Relaxed structures: P63/mmc Hf(10-10) on P63/mmc PtSn(10-11)

8 cells of Hf(10-10) on 5 of PtSn(10-11), with [1-213] along [4-51-3]; the film is strained by +2.8% and +2.6% in the plane and −1.2% along its normal. The learned potential PET-MAD placed the film on the substrate, for up to three pairs of terminations. DFT then relaxed up to 6 Å on each side of the interface, with the rest of the substrate held and the rest of the film rigid, and the same atoms of each slab alone.

The interface (Hf80Pt40Sn40), relaxed in r2SCAN+rVV10:
160
Lattice="-10.3201 -6.5315 0 10.3201 -6.5315 0 0 0 38.4" pbc="T T F"
Sn -2.06 -11.731 7.427
Sn 2.068 -11.731 7.427
Sn -4.124 -5.199 7.427
Sn 0.004 -5.199 7.427
Sn 4.132 -5.199 7.427
Pt -4.123 -9.956 7.743
Pt 0.005 -9.956 7.743
Pt 4.133 -9.956 7.743
Pt -2.059 -3.424 7.743
Pt 2.069 -3.424 7.743
Sn -6.188 -8.313 7.868
Sn -2.06 -8.313 7.868
Sn 2.068 -8.313 7.868
Sn 6.196 -8.313 7.868
Sn 0.004 -1.781 7.868
Pt -0.002 -12.432 9.063
Pt -6.194 -5.901 9.063
Pt -2.066 -5.901 9.063
Pt 2.062 -5.901 9.063
Pt 6.19 -5.901 9.063
Sn -4.126 -9.95 10.382
Sn 0.002 -9.95 10.382
Sn 4.13 -9.95 10.382
Sn -2.062 -3.419 10.382
Sn 2.066 -3.418 10.382
Pt -6.191 -8.135 10.647
Pt -2.063 -8.135 10.647
Pt 2.065 -8.135 10.647
Pt 6.193 -8.135 10.647
Pt 0.001 -1.603 10.647
Sn -8.254 -6.339 10.852
Sn -4.126 -6.339 10.852
Sn 0.002 -6.339 10.852
Sn 4.13 -6.339 10.852
Sn 8.258 -6.339 10.852
Pt -2.064 -10.445 12.114
Pt 2.064 -10.445 12.114
Pt -4.128 -3.913 12.114
Pt 0 -3.914 12.114
Pt 4.128 -3.913 12.114
Sn -6.091 -7.984 13.375
Sn 1.993 -8.043 13.444
Sn -0.048 -1.474 13.368
Sn -2.029 -8.05 13.457
Sn 6.18 -8.045 13.462
Pt -8.252 -6.209 13.527
Pt 8.209 -6.231 13.529
Pt -4.06 -6.179 13.638
Pt 4.11 -6.21 13.619
Pt -0.031 -6.206 13.674
Sn 2.062 -4.476 13.832
Sn -6.185 -4.394 13.813
Sn -0.008 -10.912 13.865
Sn 6.17 -4.365 13.865
Sn -2.05 -4.347 13.924
Pt 2.096 -2.077 14.921
Pt 4.031 -8.507 15.132
Pt -0.017 -8.554 15.246
Pt -4.057 -8.474 15.201
Pt -1.963 -2.021 15.281
Sn 8.245 -5.917 16.132
Sn -8.481 -6.172 16.159
Sn -4.19 -5.992 16.347
Sn 4.042 -6.046 16.36
Sn 0.269 -3.192 16.448
Sn -0.109 -6.14 16.482
Pt -6.23 -4.333 16.495
Pt 6.036 -4.258 16.607
Pt -0.021 -10.896 16.694
Sn 6.123 -8.878 16.796
Sn -6.301 -8.849 16.774
Sn -2.157 -9.292 17.266
Sn 2.107 -9.357 17.367
Pt -2.365 -6.794 18.108
Pt 2.093 -6.825 18.095
Pt 6.569 -6.461 18.118
Pt 2.544 -4.147 18.145
Pt -6.841 -6.439 18.164
Pt -2.708 -4.083 18.216
Hf -1.332 -1.541 18.19
Pt -9.727 -6.437 18.693
Hf -5.429 -4.196 19.123
Hf -0.108 -4.364 19.188
Hf 5.1 -4.199 19.18
Hf -4.85 -7.505 19.294
Hf 4.547 -7.542 19.254
Hf -0.141 -10.53 19.373
Hf -0.138 -7.519 19.399
Hf 2.433 -2.15 19.883
Hf -2.629 -9.109 20.342
Hf 7.842 -5.843 20.266
Hf 2.315 -9.059 20.402
Hf -7.85 -5.67 20.43
Hf -2.674 -5.642 20.43
Hf 2.456 -5.617 20.406
Hf -3.029 -2.369 20.352
Hf -0.231 -2.486 21.783
Hf -5.338 -9.104 21.928
Hf 5.067 -5.841 21.992
Hf -0.087 -12.356 22.084
Hf -0.156 -9.087 22.131
Hf 4.918 -9.122 22.053
Hf -5.258 -5.788 22.076
Hf -0.129 -5.778 22.084
Hf -2.735 -10.718 22.935
Hf -2.744 -7.453 22.93
Hf -7.862 -7.42 22.915
Hf 7.597 -7.43 22.948
Hf 2.414 -4.072 22.9
Hf 2.425 -10.706 23.023
Hf 2.44 -7.379 22.955
Hf -2.712 -4.082 22.964
Hf -0.144 -10.685 24.776
Hf -5.304 -7.419 24.776
Hf -0.144 -7.419 24.776
Hf 5.016 -7.419 24.776
Hf -5.304 -4.153 24.776
Hf -0.144 -4.153 24.776
Hf 5.016 -4.153 24.776
Hf -0.144 -0.887 24.776
Hf -2.724 -9.051 25.646
Hf 2.436 -9.051 25.646
Hf -7.885 -5.785 25.646
Hf -2.724 -5.785 25.646
Hf 2.436 -5.785 25.646
Hf 7.596 -5.785 25.646
Hf -2.724 -2.519 25.646
Hf 2.436 -2.519 25.646
Hf -0.15 -12.316 27.509
Hf -5.31 -9.051 27.509
Hf -0.15 -9.05 27.509
Hf 5.01 -9.05 27.509
Hf -5.31 -5.785 27.509
Hf -0.15 -5.785 27.509
Hf 5.01 -5.785 27.509
Hf -0.15 -2.519 27.509
Hf -2.727 -10.684 28.373
Hf 2.433 -10.684 28.373
Hf -7.887 -7.418 28.373
Hf -2.727 -7.418 28.373
Hf 2.433 -7.418 28.373
Hf 7.593 -7.418 28.373
Hf -2.727 -4.152 28.373
Hf 2.433 -4.152 28.373
Hf -0.145 -10.687 30.165
Hf -5.305 -7.421 30.165
Hf -0.145 -7.421 30.165
Hf 5.015 -7.421 30.165
Hf -5.305 -4.155 30.165
Hf -0.145 -4.155 30.165
Hf 5.015 -4.155 30.165
Hf -0.145 -0.89 30.165
Hf -2.728 -9.055 30.969
Hf 2.432 -9.055 30.969
Hf -7.888 -5.789 30.969
Hf -2.728 -5.789 30.969
Hf 2.432 -5.789 30.969
Hf 7.592 -5.789 30.969
Hf -2.728 -2.524 30.969
Hf 2.432 -2.524 30.969

The strained slab of P63/mmc Hf(10-10) alone (Hf80), relaxed in r2SCAN+rVV10:
80
Lattice="-10.3201 -6.5315 0 10.3201 -6.5315 0 0 0 25.6" pbc="T T F"
Hf -0.172 -10.868 7.069
Hf -5.332 -7.601 7.072
Hf 4.988 -7.601 7.072
Hf -0.172 -7.296 7.068
Hf -0.172 -4.337 7.069
Hf -5.332 -4.032 7.072
Hf 4.989 -4.032 7.072
Hf -0.172 -0.765 7.068
Hf -2.737 -9.082 7.85
Hf -7.898 -5.817 7.849
Hf -2.764 -5.817 7.85
Hf 2.423 -5.817 7.849
Hf 7.556 -5.817 7.85
Hf -2.737 -2.551 7.85
Hf 2.394 -9.082 7.85
Hf 2.394 -2.551 7.85
Hf -0.171 -9.082 9.629
Hf -5.331 -5.817 9.629
Hf 4.989 -5.817 9.629
Hf -0.171 -2.551 9.629
Hf -0.171 -12.348 9.677
Hf -5.331 -9.083 9.68
Hf 4.989 -9.083 9.68
Hf -0.171 -5.817 9.677
Hf -2.751 -10.715 10.498
Hf 2.408 -10.715 10.498
Hf -7.912 -7.45 10.498
Hf -2.751 -7.45 10.498
Hf 2.408 -7.45 10.498
Hf 7.569 -7.45 10.498
Hf -2.751 -4.183 10.498
Hf 2.408 -4.183 10.498
Hf -0.17 -10.716 12.364
Hf -5.33 -7.45 12.364
Hf -0.17 -7.45 12.364
Hf 4.99 -7.45 12.364
Hf -5.33 -4.184 12.364
Hf -0.17 -4.184 12.364
Hf 4.99 -4.184 12.364
Hf -0.17 -0.919 12.364
Hf -2.751 -9.082 13.235
Hf 2.409 -9.082 13.235
Hf -7.911 -5.816 13.235
Hf -2.751 -5.816 13.235
Hf 2.409 -5.816 13.235
Hf 7.569 -5.816 13.235
Hf -2.751 -2.55 13.235
Hf 2.409 -2.55 13.235
Hf -0.177 -12.347 15.097
Hf -5.337 -9.082 15.097
Hf -0.176 -9.082 15.097
Hf 4.984 -9.082 15.097
Hf -5.337 -5.816 15.097
Hf -0.176 -5.816 15.097
Hf 4.984 -5.816 15.097
Hf -0.176 -2.55 15.097
Hf -2.754 -10.715 15.961
Hf 2.406 -10.715 15.961
Hf -7.914 -7.449 15.961
Hf -2.754 -7.449 15.961
Hf 2.406 -7.449 15.961
Hf 7.566 -7.449 15.961
Hf -2.754 -4.184 15.961
Hf 2.406 -4.184 15.961
Hf -0.172 -10.718 17.753
Hf -5.332 -7.452 17.753
Hf -0.172 -7.452 17.753
Hf 4.989 -7.452 17.753
Hf -5.332 -4.186 17.753
Hf -0.172 -4.186 17.753
Hf 4.989 -4.186 17.753
Hf -0.172 -0.921 17.753
Hf -2.754 -9.086 18.557
Hf 2.406 -9.086 18.557
Hf -7.914 -5.821 18.557
Hf -2.754 -5.821 18.557
Hf 2.406 -5.821 18.557
Hf 7.566 -5.821 18.557
Hf -2.754 -2.555 18.557
Hf 2.406 -2.555 18.557

The interface (Hf80Pt40Sn40), relaxed in r2SCAN+rVV10:
160
Lattice="-10.3201 -6.5315 0 10.3201 -6.5315 0 0 0 38.4" pbc="T T F"
Pt -8.254 -7.63 7.327
Pt -4.126 -7.63 7.327
Pt 0.002 -7.63 7.327
Pt 4.13 -7.63 7.327
Pt 8.258 -7.631 7.327
Sn -2.059 -11.751 8.181
Sn 2.069 -11.751 8.181
Sn -4.123 -5.219 8.181
Sn 0.005 -5.219 8.181
Sn 4.133 -5.219 8.181
Pt -4.123 -10.052 8.577
Pt 0.005 -10.052 8.577
Pt 4.133 -10.052 8.577
Pt -2.059 -3.521 8.577
Pt 2.069 -3.521 8.577
Sn -6.188 -8.274 8.779
Sn -2.059 -8.274 8.779
Sn 2.069 -8.274 8.779
Sn 6.197 -8.274 8.779
Sn 0.004 -1.742 8.779
Pt 0 -12.357 10.03
Pt -6.192 -5.825 10.03
Pt -2.064 -5.826 10.03
Pt 2.064 -5.825 10.03
Pt 6.192 -5.825 10.03
Sn -4.125 -9.921 11.268
Sn 0.003 -9.921 11.268
Sn 4.131 -9.921 11.268
Sn -2.061 -3.39 11.268
Sn 2.067 -3.39 11.268
Pt -6.19 -8.132 11.515
Pt -2.062 -8.132 11.515
Pt 2.066 -8.132 11.515
Pt 6.194 -8.132 11.515
Pt 0.002 -1.6 11.515
Sn -8.254 -6.342 11.739
Sn -4.126 -6.342 11.739
Sn 0.002 -6.342 11.739
Sn 4.13 -6.342 11.739
Sn 8.258 -6.342 11.739
Pt -2.066 -10.422 12.979
Pt 2.074 -10.442 13.01
Pt -4.132 -3.911 13.01
Pt 0.008 -3.89 12.979
Pt 4.131 -3.907 12.969
Sn 2.075 -7.861 14.137
Sn 6.187 -7.861 14.137
Sn -6.189 -8.042 14.318
Sn -2.044 -8.02 14.258
Sn -0.015 -1.488 14.258
Pt -8.302 -6.229 14.49
Pt -4.077 -6.23 14.49
Pt -0.015 -6.11 14.494
Pt 8.276 -6.109 14.495
Pt 4.131 -6.086 14.611
Sn 2.06 -4.316 14.784
Sn 6.201 -4.316 14.786
Sn 0.005 -10.935 14.862
Sn -6.189 -4.624 14.865
Sn -2.064 -4.403 14.862
Pt 4.131 -8.673 15.644
Pt 0.111 -8.482 15.879
Pt -2.169 -1.951 15.879
Pt -4.058 -8.5 16.149
Pt 2 -1.968 16.148
Sn -8.421 -5.961 17.223
Sn -3.956 -5.961 17.223
Sn 0.267 -5.958 17.165
Sn 7.994 -5.958 17.165
Sn 2.17 -9.243 17.364
Sn 4.131 -6.697 17.445
Sn -4.227 -2.711 17.364
Pt 2.685 -4.437 17.474
Pt 5.574 -4.436 17.479
Sn -1.812 -8.709 17.607
Sn -0.245 -2.177 17.606
Sn -6.189 -8.593 17.713
Pt -6.188 -4.51 17.942
Pt -0.265 -10.863 18.022
Pt -1.794 -4.33 18.019
Hf -3.705 -7.849 19.535
Hf 1.493 -7.451 19.509
Hf 6.77 -7.452 19.51
Hf 1.647 -1.318 19.535
Hf -3.323 -10.87 19.558
Hf 1.266 -4.339 19.556
Hf 1.788 -10.877 19.801
Hf -3.846 -4.346 19.8
Hf 4.131 -8.922 20.047
Hf -6.189 -6.262 20.101
Hf -1.21 -6.094 20.085
Hf 9.472 -6.095 20.086
Hf 4.131 -5.867 20.297
Hf -0.934 -9.21 20.368
Hf -1.123 -2.679 20.367
Hf 4.131 -2.874 20.46
Hf -8.767 -6.121 22.131
Hf -3.611 -6.12 22.131
Hf 1.508 -5.955 22.123
Hf 6.754 -5.955 22.122
Hf -3.593 -9.282 22.198
Hf 1.574 -9.111 22.152
Hf 1.535 -2.751 22.198
Hf -3.632 -2.58 22.152
Hf -6.19 -4.342 22.635
Hf -0.943 -10.908 22.875
Hf 4.131 -7.56 22.943
Hf -1.116 -4.377 22.874
Hf -6.189 -7.642 22.97
Hf -1.028 -7.615 22.969
Hf 4.131 -4.38 23.032
Hf -1.031 -1.085 22.969
Hf 1.552 -10.887 24.808
Hf -3.608 -7.621 24.808
Hf 1.552 -7.621 24.808
Hf 6.712 -7.621 24.808
Hf -3.608 -4.355 24.808
Hf 1.552 -4.355 24.808
Hf 6.712 -4.355 24.808
Hf 1.552 -1.089 24.808
Hf -1.029 -9.253 25.678
Hf 4.131 -9.253 25.678
Hf -6.189 -5.987 25.678
Hf -1.029 -5.987 25.678
Hf 4.131 -5.987 25.678
Hf 9.291 -5.987 25.678
Hf -1.029 -2.721 25.678
Hf 4.131 -2.721 25.678
Hf -3.615 -9.252 27.54
Hf 1.545 -9.252 27.54
Hf -8.775 -5.987 27.54
Hf -3.615 -5.987 27.54
Hf 1.545 -5.987 27.54
Hf 6.705 -5.987 27.54
Hf -3.615 -2.721 27.54
Hf 1.545 -2.721 27.54
Hf -1.032 -10.886 28.405
Hf -6.192 -7.62 28.405
Hf -1.032 -7.62 28.405
Hf 4.128 -7.62 28.405
Hf -6.192 -4.354 28.405
Hf -1.032 -4.354 28.405
Hf 4.128 -4.354 28.405
Hf -1.032 -1.089 28.405
Hf 1.55 -10.889 30.197
Hf -3.61 -7.623 30.197
Hf 1.55 -7.623 30.197
Hf 6.71 -7.623 30.197
Hf -3.61 -4.357 30.197
Hf 1.55 -4.357 30.197
Hf 6.71 -4.357 30.197
Hf 1.55 -1.092 30.197
Hf -1.032 -9.257 31
Hf 4.128 -9.257 31
Hf -6.192 -5.991 31
Hf -1.032 -5.991 31
Hf 4.128 -5.991 31
Hf 9.288 -5.991 31
Hf -1.032 -2.726 31
Hf 4.128 -2.726 31
